Relaxed surfaces of Ca2Zn12Al5 (R-3m)

Miller indices refer to the conventional cell with roughly a = 8.9 Å, c = 13.0 Å. A slab's termination, or an adsorbate's site, needn't be the most stable one. Unless it was free, the lattice is the bulk crystal's, which may come from another functional.

A (10-11) slab (20 Al, 8 Ca and 48 Zn atoms), relaxed in LDA:
76
Lattice="6.7046 0 0 1.6059 13.3127 0 0 0 28.2564" pbc="T T F"
Al 1.054 6.877 7.504
Zn 5.112 1.61 8.453
Zn 2.058 4.825 8.483
Zn 5.867 8.155 8.502
Zn 3.074 11.547 8.458
Zn 2.554 0.495 8.64
Ca 5.527 4.873 8.622
Ca 6.277 11.516 8.62
Zn 0.786 2.421 8.706
Zn 1.624 9.109 8.733
Zn 3.29 7.146 8.802
Zn 3.275 2.894 9.564
Zn 4.108 9.584 9.639
Al 0.07 0.045 9.764
Al 7.482 6.616 10.223
Al 4.204 0.673 10.707
Al 1.986 10.771 10.694
Al 1.2 3.975 10.799
Zn 3.404 5.295 10.8
Al 4.926 7.37 10.794
Zn 6.533 9.384 10.824
Zn 5.665 2.751 10.854
Zn 4.216 11.991 10.864
Al 1.608 1.364 11.412
Al 2.425 8.15 11.467
Zn 5.807 5.155 11.897
Zn 6.621 11.802 11.924
Zn 5.723 0.912 12.764
Zn 1.611 5.587 12.771
Zn 6.542 7.59 12.804
Zn 2.402 12.227 12.787
Ca 3.579 3.176 13.059
Zn 6.96 3.294 13.149
Zn 4.124 6.569 13.143
Ca 4.42 9.858 13.088
Zn 7.837 9.953 13.117
Zn 4.898 13.204 13.114
Al 1.176 1.058 14.125
Al 2.035 7.734 14.131
Zn 5.792 2.223 15.113
Zn 2.956 5.498 15.108
Zn 6.624 8.901 15.142
Zn 3.685 12.152 15.139
Ca 6.337 5.616 15.197
Ca 7.102 12.246 15.169
Zn 3.375 1.203 15.453
Zn 1.601 3.205 15.485
Zn 4.194 7.88 15.493
Zn 2.415 9.878 15.469
Zn 4.901 10.303 16.333
Zn 4.11 3.637 16.359
Al 0.787 0.642 16.79
Al 1.604 7.428 16.845
Zn 4.252 6.042 17.403
Zn 7.306 10.114 17.392
Zn 4.989 12.721 17.432
Al 4.991 1.422 17.463
Zn 6.512 3.497 17.456
Al 2.012 4.817 17.457
Al 5.712 8.119 17.549
Al 2.832 11.334 17.563
Al 2.435 2.176 18.034
Al 3.142 8.747 18.492
Zn 7.415 12.521 18.617
Zn 6.641 5.898 18.693
Zn 6.626 1.646 19.454
Zn 3.193 12.996 19.523
Ca 4.389 3.919 19.635
Zn 2.426 6.371 19.55
Zn 7.362 8.297 19.616
Ca 5.246 10.589 19.636
Zn 4.049 0.637 19.755
Zn 1.154 3.967 19.774
Zn 4.804 7.182 19.803
Zn 1.743 10.557 19.798
Al 2.158 1.915 20.753

A (11-20) slab (15 Al, 6 Ca and 36 Zn atoms), relaxed in LDA with the first 19 atoms held:
57
Lattice="6.7046 0 0 1.6059 9.9041 0 0 0 27.0171" pbc="T T F"
Zn 2.59 3.453 11.958
Zn 5.721 6.451 11.958
Zn 0 0 12.366
Zn 2.501 0.925 12.771
Al 0.401 2.476 12.835
Al 1.204 7.428 12.835
Zn 5.81 8.979 12.771
Zn 5.007 4.027 12.899
Zn 3.304 5.877 12.899
Zn 0.803 4.952 13.305
Zn 4.918 1.499 13.712
Zn 3.393 8.405 13.712
Al 3.352 0 15.059
Al 0.824 0.982 15.059
Ca 2.8 3.337 15.059
Zn 6.17 3.472 15.059
Zn 2.141 6.432 15.059
Ca 5.51 6.567 15.059
Al 7.487 8.922 15.059
Zn 4.705 1.61 7.808
Zn 3.606 8.294 7.808
Zn 0.803 4.952 8.245
Al 7.09 2.449 8.258
Zn 5.142 4.09 8.251
Zn 3.169 5.814 8.251
Al 1.22 7.455 8.258
Zn 2.403 0.79 8.438
Zn 2.802 3.288 8.447
Zn 5.509 6.616 8.447
Zn 5.908 9.114 8.438
Zn 0 0 8.614
Al 4.155 4.952 10.523
Zn 1.31 1.522 10.585
Al 6.684 3.954 10.63
Al 1.626 5.951 10.63
Zn 7 8.382 10.585
Ca 4.667 1.599 10.709
Ca 3.643 8.305 10.709
Zn 4.905 1.511 16.38
Zn 3.405 8.393 16.38
Zn 0.803 4.952 16.892
Zn 5.002 4.056 17.221
Zn 3.309 5.848 17.221
Al 7.095 2.494 17.288
Al 1.215 7.41 17.288
Zn 2.497 0.938 17.412
Zn 5.813 8.966 17.412
Zn 0 0 17.744
Zn 2.586 3.49 18.264
Zn 5.724 6.415 18.264
Ca 4.709 1.586 19.438
Ca 3.601 8.318 19.438
Zn 1.241 1.55 19.55
Al 6.675 3.964 19.553
Al 1.636 5.94 19.553
Zn 7.069 8.354 19.55
Al 4.155 4.952 19.659

A (01-11) slab (25 Al, 10 Ca and 60 Zn atoms), relaxed in LDA with the first 26 atoms held:
95
Lattice="8.8959 0 0 -4.448 15.0502 0 0 0 25.9044" pbc="T T F"
Zn -1.347 5.969 11.021
Zn 1.347 5.969 11.021
Al 0 12.208 11.475
Zn 4.448 12.857 11.776
Al 0 7.941 11.922
Zn 4.448 3.025 12.068
Al 0 3.674 12.369
Zn -1.347 9.912 12.823
Zn 1.347 9.912 12.823
Zn 2.288 2.109 12.974
Zn 6.608 2.109 12.974
Zn 2.693 4.775 13.025
Zn 6.202 4.775 13.025
Ca 4.448 9.752 13.001
Al -2.224 12.3 13.025
Al 2.224 12.3 13.025
Ca 0 14.849 13.049
Zn 2.288 7.441 13.076
Zn 6.608 7.441 13.076
Zn -3.101 14.688 13.227
Zn 3.101 14.688 13.227
Al 0 5.876 13.681
Zn 4.448 6.526 13.982
Al 0 1.61 14.128
Zn 0 11.744 14.274
Al 4.448 12.393 14.575
Al 4.448 5.638 7.523
Zn 0 0.886 7.974
Al 4.448 1.186 8.006
Al -2.198 9.885 8.405
Al 2.2 9.886 8.405
Zn 2.077 2.314 8.467
Zn 6.82 2.31 8.467
Zn 3.111 7.521 8.527
Zn 5.783 7.522 8.526
Zn -2.283 14.827 8.52
Zn 2.281 14.822 8.513
Zn -0.001 3.836 8.56
Zn 2.205 5.098 8.638
Zn 6.69 5.099 8.64
Ca 0 7.315 8.607
Ca 4.449 12.521 8.671
Zn -1.342 12.235 8.807
Zn 1.35 12.241 8.797
Al 4.449 3.528 9.164
Al 0.001 14.223 9.645
Zn 4.448 9.416 9.742
Al 0 10.024 10.057
Zn 3.123 1.173 10.672
Zn 5.774 1.173 10.671
Al 2.133 3.564 10.74
Al 6.764 3.563 10.74
Ca 0.001 1.034 10.839
Zn -2.286 8.514 10.78
Zn 2.286 8.515 10.78
Zn -2.685 11.079 10.789
Zn 2.685 11.08 10.787
Zn -2.281 13.762 10.859
Zn 2.282 13.763 10.859
Ca 4.448 6.138 10.961
Zn 1.33 3.61 14.987
Zn 7.562 3.607 14.99
Ca 4.448 3.443 15.16
Ca 0 8.517 15.207
Zn -2.17 10.832 15.194
Zn 2.17 10.83 15.193
Zn 2.27 1.045 15.273
Zn 6.627 1.046 15.274
Al 2.136 5.997 15.305
Al 6.759 5.995 15.304
Zn -1.719 13.545 15.263
Zn 1.719 13.546 15.265
Zn 3.147 8.361 15.408
Zn 5.749 8.36 15.408
Al 4.447 14.594 15.986
Zn 4.448 0.233 16.355
Al 4.448 10.398 16.434
Al 4.448 5.99 16.896
Zn -3.102 12.41 17.215
Zn 3.098 12.406 17.221
Ca 0.001 2.281 17.419
Zn 2.234 4.439 17.369
Zn 6.665 4.441 17.371
Zn 0.002 5.696 17.449
Ca -0.001 12.092 17.377
Zn 3.131 2.132 17.53
Zn 5.768 2.133 17.53
Zn -2.152 9.745 17.518
Zn 2.153 9.749 17.521
Zn -2.096 7.189 17.604
Zn 2.097 7.192 17.603
Al -2.243 14.763 17.643
Al 2.242 14.761 17.646
Al 4.449 8.352 18.038
Zn 0.001 8.597 18.079

A (0001) slab (15 Al, 6 Ca and 36 Zn atoms), relaxed in LDA with the first 19 atoms held:
57
Lattice="8.8959 0 0 -4.448 7.7041 0 0 0 26.7136" pbc="T T F"
Ca 0 5.136 11.82
Zn 2.693 0 11.866
Zn 6.202 0 11.866
Zn -1.347 2.333 11.866
Zn 1.347 2.333 11.866
Ca 4.448 2.568 11.913
Zn -3.101 5.371 11.866
Zn 3.101 5.371 11.866
Al 0 0 13.148
Zn 4.448 0.074 13.86
Zn 2.288 3.815 13.86
Zn 6.608 3.815 13.86
Al 0 2.568 14.021
Al -2.224 6.42 14.021
Al 2.224 6.42 14.021
Zn 2.288 1.321 14.182
Zn 6.608 1.321 14.182
Zn 4.448 5.062 14.182
Al 0 5.136 14.894
Zn 3.197 0.341 7.47
Zn 5.699 0.341 7.47
Zn 1.894 2.598 7.47
Zn 7.002 2.598 7.47
Zn 3.145 4.765 7.47
Zn 5.751 4.765 7.47
Ca 0 0 7.563
Ca 0 5.136 7.622
Al 4.448 2.568 8.529
Zn 0 2.616 9.403
Zn -2.182 6.396 9.403
Zn 2.182 6.396 9.403
Al 2.244 1.295 9.686
Al 6.652 1.295 9.686
Al 4.448 5.113 9.686
Zn -2.137 3.902 9.91
Zn 2.137 3.902 9.91
Zn 0 7.604 9.91
Al 0 0 10.574
Ca 4.448 2.568 15.952
Zn -1.354 2.862 16.199
Zn 1.354 2.862 16.199
Zn -2.646 5.1 16.199
Zn 2.646 5.1 16.199
Zn -1.292 7.446 16.199
Zn 1.292 7.446 16.199
Ca 0 0 16.272
Al 0 5.136 17.609
Zn 2.236 1.291 18.163
Zn 6.66 1.291 18.163
Zn 4.448 5.122 18.163
Zn 0 2.427 18.382
Zn -2.346 6.491 18.382
Zn 2.346 6.491 18.382
Al -2.211 3.859 18.559
Al 2.211 3.859 18.559
Al 0 7.689 18.559
Al 4.448 2.568 19.057

A (10-11) slab (10 Al, 4 Ca and 24 Zn atoms), relaxed in LDA with the first 13 atoms held:
38
Lattice="6.7046 0 0 -0.8029 6.6564 0 0 0 27.2676" pbc="T T F"
Al 5.078 1.442 11.475
Zn 0.895 5.151 11.903
Zn 0.984 0.927 12.823
Zn 5.099 5.568 12.823
Ca 3.102 3.195 13.049
Zn -0.268 3.295 13.139
Zn 2.598 6.528 13.139
Al 5.5 1.068 14.128
Zn 0.895 2.264 15.117
Zn 3.761 5.497 15.117
Ca 0.391 5.598 15.207
Zn 3.312 1.208 15.433
Zn 5.099 3.224 15.433
Al 6.464 0.213 7.489
Zn 1.663 1.471 8.482
Zn 4.641 4.83 8.482
Ca 1.192 4.888 8.627
Zn 4.214 0.492 8.786
Zn 5.918 2.414 8.786
Zn 3.403 2.927 9.588
Al -0.761 6.619 10.212
Al 2.583 0.71 10.796
Zn 1.02 2.732 10.809
Al 5.506 4.007 10.796
Zn 3.312 5.316 10.809
Zn 2.621 3.621 16.327
Al 5.904 0.71 16.844
Zn 0.197 3.426 17.37
Zn 2.524 6.051 17.37
Al 1.805 1.438 17.521
Al 4.69 4.692 17.521
Al 4.362 2.077 18.435
Zn 0.079 5.875 18.614
Zn 0.138 1.619 19.56
Ca 2.275 3.927 19.607
Zn 4.311 6.326 19.56
Zn 2.738 0.465 19.762
Zn 5.767 3.883 19.762

A (11-23) slab (20 Al, 8 Ca and 48 Zn atoms), relaxed in LDA with the first 27 atoms held:
76
Lattice="6.7046 0 0 -0.8029 14.2331 0 0 0 28.0539" pbc="T T F"
Zn 4.564 10.578 12.319
Zn 1.698 3.426 12.408
Ca 1.194 10.625 12.446
Ca 3.905 1.161 12.513
Al 2.549 5.893 12.479
Al 5.5 13.01 12.479
Zn 0.535 1.208 12.64
Zn 3.401 8.36 12.551
Zn 5.902 3.368 13.417
Al 5.078 6.235 13.4
Zn 0.984 7.677 13.417
Zn 3.312 12.527 13.7
Zn 0.895 13.609 13.911
Al 5.5 8.84 14.027
Zn 3.401 4.07 14.143
Zn 0.984 5.152 14.354
Zn 5.902 0.078 14.637
Zn 3.312 10.002 14.637
Al 5.923 11.444 14.654
Zn 4.564 2.238 15.414
Ca 1.194 2.285 15.541
Zn 0.895 9.319 15.503
Zn 3.401 0.02 15.646
Al 5.5 4.669 15.574
Ca 3.102 7.054 15.608
Al 1.746 11.786 15.574
Zn -0.268 7.101 15.735
Al -0.545 10.899 7.828
Zn 5.488 0.739 7.875
Zn 1.408 1.661 8.028
Zn 6.248 3.099 8.028
Al -0.004 13.436 8.257
Zn 4.193 12.427 8.466
Al 3.263 0.039 9.024
Al -0.391 7.134 9.214
Zn 1.672 11.661 9.223
Zn 4.118 2.479 9.289
Zn 5.237 4.86 9.283
Ca 1.92 4.708 9.357
Ca 3.855 9.497 9.491
Zn 0.495 9.485 9.587
Al 6.02 0.283 10.334
Zn 5.9 11.683 10.358
Zn 1.927 1.807 10.471
Zn 4.133 6.648 10.613
Zn 1.693 7.649 10.736
Al 6.313 2.927 10.821
Zn 3.353 12.466 11.002
Zn 1.016 13.503 11.169
Zn 4.093 4.059 11.508
Al 0.011 5.577 11.532
Zn 5.893 8.341 11.547
Zn 5.107 9.318 16.516
Zn 0.172 13.584 16.503
Al 4.289 12.059 16.55
Zn 3.325 4.183 16.91
Zn 0.955 5.16 16.978
Al 5.465 0.473 17.23
Zn 2.605 10.029 17.319
Zn 0.181 11.008 17.452
Zn 3.19 1.645 17.599
Al 5.793 3.112 17.707
Zn 5.095 6.079 17.804
Zn 3.784 8.143 18.478
Zn 0.952 1.02 18.591
Ca 0.471 8.18 18.555
Ca 2.365 12.983 18.704
Zn 2.602 5.999 18.755
Zn 5.757 12.779 18.752
Al 4.716 10.452 18.879
Al 1.989 3.396 19.114
Zn 0.178 5.171 19.422
Al 4.44 4.435 19.757
Zn 5.697 0.342 20.039
Zn 3.977 1.933 19.963
Zn 6.426 2.759 20.175

A (21-34) slab (25 Al, 10 Ca and 60 Zn atoms), relaxed in LDA with the first 39 atoms held:
95
Lattice="6.7046 0 0 -1.6059 20.3627 0 0 0 27.6039" pbc="T T F"
Al 2.549 6.295 11.639
Zn 3.312 13.037 11.837
Zn 1.698 3.846 11.943
Zn 0.895 14.139 11.881
Zn 0.984 8.201 12.294
Ca 3.905 1.623 12.391
Zn 0.535 1.689 12.509
Al 5.078 6.773 12.497
Zn 5.099 14.943 12.492
Al 5.5 9.442 12.72
Al 4.697 19.624 12.72
Zn 5.902 3.942 12.949
Al -0.782 12.112 12.944
Zn 3.761 17.196 12.931
Ca 0.391 17.262 13.05
Zn 3.312 10.684 13.147
Zn 2.598 15.039 13.498
Zn 3.401 4.746 13.56
Zn 0.984 5.848 13.604
Al 1.746 12.59 13.802
Zn 1.698 0.071 14.044
Zn 2.509 19.332 14
Zn 0.895 10.141 14.106
Zn 0.181 14.496 14.457
Ca 3.102 7.918 14.554
Zn 5.902 0.876 14.655
Zn -0.268 7.984 14.672
Al 4.275 13.068 14.66
Al 5.5 5.556 14.884
Al 4.697 15.737 14.884
Zn 4.564 3.128 15.095
Zn 5.099 10.237 15.112
Al 5.12 18.407 15.107
Ca 1.194 3.194 15.213
Zn 2.509 16.979 15.31
Zn 3.401 0.971 15.661
Zn 2.598 11.041 15.723
Zn 0.181 12.143 15.767
Al 0.944 18.885 15.965
Zn 6.257 2.86 7.711
Zn 5.488 0.503 7.866
Zn 1.421 1.431 7.878
Al -0.296 6.956 8.403
Al 5.37 16.838 8.434
Al -0.801 19.402 8.462
Zn 5.229 4.792 8.69
Ca 1.912 4.657 8.756
Zn 3.394 18.445 8.852
Zn 4.118 2.432 9.019
Al 1.656 20.345 9.115
Zn 4.141 6.829 9.671
Zn 1.616 7.811 9.719
Zn 0.874 17.8 9.719
Zn 1.925 1.947 10.281
Zn 5.868 8.654 10.258
Ca 3.061 15.7 10.296
Al 6.015 0.4 10.366
Al 5.516 13.292 10.436
Zn -0.301 15.691 10.376
Al 6.296 3.072 10.465
Al 0.014 5.751 10.84
Zn 4.637 10.966 10.763
Zn 5.106 17.992 10.822
Ca 1.166 10.967 10.898
Zn 4.078 4.321 10.969
Zn 3.381 8.809 11.224
Zn 0.212 19.911 11.348
Zn 2.551 18.88 11.35
Zn 0.958 6.261 16.186
Zn 3.333 5.284 16.286
Zn 0.07 16.369 16.408
Zn 0.978 0.439 16.55
Ca 2.325 14.223 16.716
Zn 5.529 14.19 16.841
Zn 5.103 7.28 16.882
Al 3.561 19.207 17.038
Al 5.464 1.595 17.157
Al 5.798 4.319 17.209
Zn 3.786 9.425 17.221
Al 4.685 11.825 17.21
Zn 3.222 2.883 17.332
Ca 0.47 9.474 17.286
Zn 4.294 16.573 17.378
Zn 2.6 7.341 17.826
Zn 1.922 17.31 17.846
Zn -0.59 18.306 18.01
Zn 0.95 2.425 18.323
Al 2.026 4.814 18.604
Zn 0.195 6.609 18.607
Ca 3.12 0.199 18.835
Zn 5.082 20.296 18.92
Al 4.464 5.926 19.05
Zn 4.051 3.467 19.614
Zn -0.25 4.319 19.713
Zn 5.756 1.865 19.92

A (01-12) slab (15 Al, 6 Ca and 36 Zn atoms), relaxed in LDA:
57
Lattice="6.7046 0 0 0 8.8959 0 0 0 29.8762" pbc="T T F"
Al 6.243 6.878 7.445
Zn 0.532 0.011 8.542
Zn 4.245 5.758 8.538
Ca 3.867 8.864 8.458
Zn 4.285 3.153 8.607
Al 6.698 4.434 8.727
Zn 1.693 2.14 8.972
Zn 1.653 6.723 8.984
Zn 5.98 1.814 9.785
Al 2.492 4.432 9.84
Zn 5.91 7.108 10.03
Zn 3.392 2.176 10.914
Al 5.118 4.47 10.918
Zn 3.355 6.712 10.915
Zn 0.988 3.106 11.436
Zn 0.986 5.759 11.467
Zn 4.549 8.885 11.457
Ca 1.186 0.003 11.591
Al 5.506 2.215 12.392
Al 5.499 6.66 12.455
Ca 3.108 4.427 13.344
Zn 3.32 1.34 13.437
Zn 6.44 4.422 13.442
Zn 3.306 7.53 13.439
Al 5.922 -0.001 13.951
Zn 0.893 2.269 13.994
Zn 0.889 6.601 14.016
Zn 5.099 2.664 14.938
Zn 5.099 6.191 14.938
Al 1.746 8.89 14.938
Al 4.275 -0.001 15.926
Zn 2.6 2.269 15.882
Zn 2.603 6.601 15.86
Zn 0.173 1.34 16.439
Zn 3.758 4.422 16.434
Zn 0.187 7.53 16.438
Ca 0.385 4.427 16.532
Al 4.698 6.66 17.421
Al 4.692 2.215 17.484
Ca 2.307 0.003 18.285
Zn 2.505 3.106 18.44
Zn 2.507 5.759 18.409
Zn 5.649 8.885 18.42
Zn 0.101 2.176 18.962
Al 5.08 4.47 18.958
Zn 0.138 6.712 18.962
Zn 4.288 7.108 19.847
Al 1 4.432 20.036
Zn 4.217 1.814 20.091
Zn 1.8 2.14 20.904
Zn 1.84 6.723 20.892
Al 3.5 4.434 21.15
Zn 2.961 0.011 21.334
Zn 5.913 3.153 21.269
Zn 5.952 5.758 21.339
Ca 6.331 8.864 21.419
Al 3.954 6.878 22.431

A (11-20) slab (15 Al, 6 Ca and 36 Zn atoms), relaxed in LDA with the first 22 atoms held:
57
Lattice="6.7046 0 0 1.6059 9.9041 0 0 0 28.3639" pbc="T T F"
Zn 4.918 1.499 11.958
Zn 3.393 8.405 11.958
Zn 0.803 4.952 12.366
Al 0.401 2.476 12.835
Zn 5.007 4.027 12.771
Zn 3.304 5.877 12.771
Al 1.204 7.428 12.835
Zn 2.501 0.925 12.899
Zn 5.81 8.979 12.899
Zn 0 0 13.305
Zn 2.59 3.453 13.712
Zn 5.721 6.451 13.712
Zn 1.338 1.48 15.059
Ca 4.707 1.615 15.059
Al 6.684 3.97 15.059
Al 4.155 4.952 15.059
Al 1.627 5.934 15.059
Ca 3.603 8.289 15.059
Zn 6.973 8.424 15.059
Zn 2.59 3.453 16.406
Zn 5.721 6.451 16.406
Zn 0 0 16.814
Zn 2.828 3.34 7.879
Al 0.412 2.501 8.203
Zn 8.271 9.874 8.218
Zn 2.352 0.85 8.269
Al 7.784 7.333 8.262
Zn 5.888 8.995 8.358
Zn 5.128 4.193 8.477
Zn 3.23 5.747 8.494
Zn 4.714 1.648 8.685
Zn 3.515 8.233 8.738
Zn 0.83 4.907 8.767
Al 3.342 0.016 10.551
Al 0.816 1.002 10.608
Zn 6.195 3.402 10.585
Zn 2.101 6.476 10.602
Ca 5.479 6.559 10.557
Al 7.49 8.902 10.641
Ca 2.832 3.331 10.747
Zn 2.483 0.874 17.206
Al 0.404 2.46 17.331
Al 1.21 7.439 17.274
Zn 5.789 8.963 17.3
Zn 5.035 4.036 17.387
Zn 3.311 5.883 17.434
Zn 0.826 4.943 17.834
Zn 4.833 1.464 17.968
Zn 3.366 8.454 18.322
Al 0.904 0.975 19.522
Ca 2.898 3.335 19.485
Ca 5.505 6.533 19.467
Zn 6.241 3.479 19.602
Zn 2.042 6.502 19.557
Al 7.517 8.882 19.577
Al 3.372 0.023 19.727
Zn 5.281 1.44 20.496

A (01-11) slab (25 Al, 10 Ca and 60 Zn atoms), relaxed in LDA with the first 36 atoms held:
95
Lattice="8.8959 0 0 -4.448 15.0502 0 0 0 25.7494" pbc="T T F"
Zn 2.16 6.053 10.914
Zn 6.736 6.053 10.914
Ca 0 13.696 10.941
Al 2.224 1.194 10.965
Al 6.672 1.194 10.965
Ca 0 3.742 10.989
Zn -1.754 8.719 10.965
Zn 1.754 8.719 10.965
Zn -2.16 11.385 11.016
Zn 2.16 11.385 11.016
Zn 3.101 3.582 11.167
Zn 5.795 3.582 11.167
Al 4.448 9.82 11.621
Zn 0 10.469 11.922
Al 4.448 5.553 12.068
Zn 0 0.637 12.214
Al 4.448 1.286 12.515
Zn 3.101 7.525 12.969
Zn 5.795 7.525 12.969
Ca 0 7.364 13.147
Zn -2.288 14.772 13.12
Zn 2.288 14.772 13.12
Zn 1.754 2.388 13.171
Zn 7.141 2.388 13.171
Zn 2.16 5.053 13.222
Zn 6.736 5.053 13.222
Al -2.224 9.913 13.171
Al 2.224 9.913 13.171
Ca 4.448 12.461 13.195
Zn -1.347 12.301 13.373
Zn 1.347 12.301 13.373
Al 4.448 3.489 13.827
Zn 0 4.138 14.128
Al 0 14.272 14.274
Zn 4.448 9.356 14.42
Al 0 10.005 14.721
Al 0 3.236 7.615
Zn 4.447 8.18 7.814
Zn 0 13.576 8.111
Al 4.447 13.833 8.136
Al -2.206 7.487 8.589
Al 2.203 7.489 8.587
Zn 4.448 1.466 8.71
Ca 4.446 4.983 8.73
Zn -1.329 5.107 8.656
Zn 1.325 5.109 8.656
Zn -2.168 12.455 8.656
Zn 2.169 12.457 8.657
Zn -2.074 14.994 8.659
Zn 2.073 14.996 8.657
Zn 2.247 2.696 8.791
Zn 6.648 2.696 8.79
Ca 0 10.173 8.841
Zn 3.055 9.951 8.91
Zn 5.842 9.952 8.907
Al 0 1.135 9.258
Al 4.448 11.87 9.844
Zn -0.001 7.018 9.904
Al 4.446 7.587 10.368
Zn -3.116 13.835 10.819
Zn 3.116 13.837 10.818
Zn 3.124 1.223 15.158
Zn 5.77 1.225 15.155
Ca 0.001 1.046 15.307
Al 2.283 3.607 15.427
Al 6.613 3.608 15.428
Zn -2.285 8.443 15.358
Zn 2.284 8.443 15.357
Zn -2.722 11.169 15.403
Zn 2.72 11.168 15.403
Zn -2.268 13.719 15.42
Zn 2.269 13.717 15.419
Zn -1.295 5.971 15.509
Zn 1.295 5.971 15.51
Ca 4.448 6.116 15.509
Al 0.001 12.203 16.124
Zn 4.449 12.89 16.489
Al 0.001 7.994 16.558
Al 0.002 3.617 17.033
Zn 4.45 3.209 17.213
Zn -1.34 10.018 17.344
Zn 1.342 10.017 17.346
Zn 6.728 2.049 17.507
Zn 2.172 2.051 17.51
Ca 4.448 9.75 17.508
Zn 2.33 7.306 17.634
Zn 6.571 7.306 17.633
Ca 0.001 14.922 17.572
Zn 2.379 4.788 17.702
Zn 6.521 4.788 17.702
Zn -3.13 14.782 17.678
Zn 3.134 14.78 17.675
Al -2.206 12.367 17.787
Al 2.207 12.366 17.787
Al 0.003 5.955 18.187

A (10-10) slab (20 Al, 8 Ca and 48 Zn atoms), relaxed in LDA:
76
Lattice="8.8959 0 0 0 12.9289 0 0 0 25.3658" pbc="T T F"
Al 2.306 10.924 7.59
Zn 6.538 2.086 7.724
Zn 6.598 6.375 7.659
Zn 7.571 4.29 8.549
Zn 7.58 12.887 8.596
Al 0.043 2.109 8.743
Zn -0.001 6.688 8.726
Zn 1.732 8.725 8.74
Al 4.432 9.923 8.739
Zn 1.342 12.893 8.688
Ca 4.458 0.081 8.823
Al 4.557 7.365 8.799
Zn 7.152 8.668 8.765
Ca 4.505 4.257 8.868
Zn 8.877 10.653 8.866
Zn 1.138 4.323 9.29
Al 2.269 6.488 9.832
Zn 6.628 10.919 9.85
Zn 2.279 2.02 9.966
Zn 6.707 1.983 10.202
Al 6.746 6.421 10.191
Zn 2.136 10.904 10.24
Zn 3.123 8.609 11.093
Zn 5.79 8.592 11.124
Zn 4.44 2.3 11.23
Al 4.483 10.769 11.339
Al 8.851 3.032 11.402
Zn 6.216 4.286 11.396
Zn 2.742 4.366 11.376
Al 0.086 5.619 11.441
Ca 8.895 8.683 11.392
Zn 4.414 6.332 11.476
Ca 8.86 12.86 11.45
Zn 3.1 12.926 11.615
Zn 5.807 12.917 11.646
Al 2.189 2.155 12.606
Zn 2.172 10.605 12.649
Zn 6.62 6.634 12.717
Zn 2.259 6.682 12.711
Zn 6.707 10.556 12.655
Al 6.637 2.155 12.759
Zn 1.359 4.321 13.72
Zn 7.548 4.312 13.751
Ca 4.412 4.379 13.916
Zn 8.862 10.906 13.89
Al 4.534 11.62 13.925
Zn 1.768 0.024 13.97
Al 4.403 1.277 13.963
Al 0.035 6.469 14.026
Ca 4.447 8.555 13.974
Zn 7.19 12.873 13.99
Zn 8.888 2.009 14.136
Zn 1.342 8.647 14.242
Zn 7.571 8.629 14.273
Zn 6.584 6.334 15.126
Zn 2.259 2.327 15.164
Al 2.298 10.817 15.175
Zn 6.727 2.29 15.4
Zn 2.18 6.32 15.516
Al 6.717 10.75 15.534
Zn 5.586 12.915 16.076
Ca 0.057 0.053 16.498
Ca 0.01 4.229 16.542
Zn 4.429 6.585 16.5
Al 4.491 2.2 16.623
Al 8.88 7.315 16.627
Zn 6.179 8.514 16.626
Zn 2.705 8.571 16.601
Al 0.109 9.874 16.566
Zn 4.447 10.55 16.64
Zn 5.79 4.345 16.677
Zn 3.123 0.019 16.817
Zn 3.132 4.352 16.769
Zn 2.09 2.223 17.642
Zn 2.15 10.864 17.707
Al 6.754 6.314 17.776

A (20-25) slab (25 Al, 10 Ca and 60 Zn atoms), relaxed in LDA:
95
Lattice="8.8959 0 0 -4.448 15.4648 0 0 0 25.7546" pbc="T T F"
Zn -1.948 15.356 7.85
Zn 2.154 11.325 8.247
Zn -0.058 3.336 8.303
Ca -0.009 6.588 8.306
Al 0.001 9.955 8.322
Zn -2.236 11.232 8.263
Al 0.002 0.521 8.415
Al 6.65 2.15 8.384
Al 2.205 2.314 8.368
Zn 3.23 6.285 8.429
Zn 5.682 6.31 8.38
Al 4.475 3.844 8.482
Zn -3.233 13.427 8.519
Zn 3.127 13.51 8.671
Zn -2.248 8.792 8.978
Zn 2.264 8.853 9.018
Ca -0.012 13.332 9.003
Zn 4.405 1.018 9.123
Zn 1.794 4.504 9.599
Zn 7.019 4.467 9.572
Zn 6.599 0.139 10.015
Zn 4.447 8.037 10.011
Ca 4.445 11.168 10.321
Zn 2.21 0.345 10.37
Zn 1.265 10.846 10.595
Zn -1.264 10.866 10.585
Al 4.461 14.498 10.645
Al 4.45 5.231 10.745
Al 2.207 6.812 10.716
Al 6.689 6.792 10.692
Al -0.005 8.378 10.695
Zn 3.161 2.671 10.834
Zn 5.815 2.568 10.874
Ca -0.007 2.39 11.215
Zn -2.158 13.379 11.206
Zn 2.152 13.368 11.202
Zn -0.005 5.533 11.353
Zn 2.758 9.055 11.813
Zn 6.13 9.06 11.771
Zn -0.005 12.566 12.241
Ca 4.45 0.248 12.425
Zn 2.169 4.761 12.368
Zn 6.715 4.785 12.38
Zn 7.517 0.01 12.621
Zn -3.172 15.423 12.729
Al 4.448 3.603 12.877
Al -0.001 9.767 12.904
Al -2.224 11.335 12.877
Al 2.224 11.335 12.877
Al 4.449 12.904 12.851
Zn -1.276 7.247 13.026
Zn 1.378 7.196 13.133
Ca 4.446 6.958 13.329
Zn 2.181 2.421 13.374
Zn 6.727 2.445 13.386
Zn 4.453 10.105 13.514
Zn 1.69 13.616 13.941
Zn -1.682 13.611 13.984
Zn 0.005 1.673 14.402
Ca 0.007 4.816 14.539
Zn -2.29 9.292 14.548
Zn 2.296 9.303 14.552
Zn 5.735 4.535 14.92
Zn 3.081 4.638 14.881
Al 6.689 0.394 15.038
Al 4.446 1.975 15.01
Al 2.207 0.414 15.062
Al -0.013 8.173 15.11
Al 4.453 14.293 15.06
Zn -3.184 11.805 15.169
Zn 3.183 11.825 15.16
Zn 6.686 6.861 15.385
Ca 0.003 11.502 15.433
Zn 2.296 7.067 15.739
Zn 0.001 14.634 15.743
Zn 1.877 2.739 16.182
Zn 7.102 2.701 16.156
Zn 4.491 6.188 16.632
Zn 2.184 13.818 16.736
Ca 4.46 9.339 16.751
Zn -2.2 13.879 16.776
Zn 1.321 9.161 17.084
Zn -1.215 9.243 17.236
Zn 5.666 0.921 17.325
Al 4.421 3.362 17.273
Al -0.002 6.685 17.339
Ca 0.009 0.618 17.448
Zn 3.214 0.896 17.374
Al 6.69 4.892 17.387
Al 2.246 5.056 17.371
Al 4.447 12.716 17.432
Zn 0.058 3.87 17.452
Zn 2.294 11.345 17.508
Zn -2.212 11.439 17.492
Zn 6.396 7.315 17.904
